Relaxed surfaces of Hf4SnC3 (P63/mmc)

Miller indices refer to the conventional cell with roughly a = 3.3 Å, c = 24.9 Å. A slab's termination, or an adsorbate's site, needn't be the most stable one. Unless it was free, the lattice is the bulk crystal's, which may come from another functional.

A (0001) slab with Sn beyond the crystal's formula (C6Hf8Sn3), relaxed in PBEsol:
17
Lattice="3.294 0 0 -1.647 2.8527 0 0 0 39.8677" pbc="T T F"
Sn 1.647 0.951 7.308
Hf 0 0 9.88
C 0 1.902 11.017
Hf 1.647 0.951 12.441
C 0 0 13.718
Hf 0 1.902 14.994
C 1.647 0.951 16.411
Hf 0 0 17.55
Sn 0 1.902 19.934
Hf 0 0 22.317
C 1.647 0.951 23.456
Hf 0 1.902 24.873
C 0 0 26.15
Hf 1.647 0.951 27.427
C 0 1.902 28.85
Hf 0 0 29.988
Sn 1.647 0.951 32.56

A (0001) slab with C3Hf4 beyond the crystal's formula (C9Hf12Sn2), relaxed in PBEsol:
23
Lattice="3.294 0 0 -1.647 2.8527 0 0 0 47.5282" pbc="T T F"
Hf 0 0 7.5
C 0 1.902 8.605
Hf 1.647 0.951 10.053
C 0 0 11.323
Hf 0 1.902 12.597
C 1.647 0.951 14.018
Hf 0 0 15.152
Sn 0 1.902 17.544
Hf 0 0 19.933
C 1.647 0.951 21.07
Hf 0 1.902 22.49
C 0 0 23.764
Hf 1.647 0.951 25.039
C 0 1.902 26.458
Hf 0 0 27.595
Sn 1.647 0.951 29.984
Hf 0 0 32.376
C 0 1.902 33.51
Hf 1.647 0.951 34.931
C 0 0 36.205
Hf 0 1.902 37.476
C 1.647 0.951 38.923
Hf 0 0 40.028
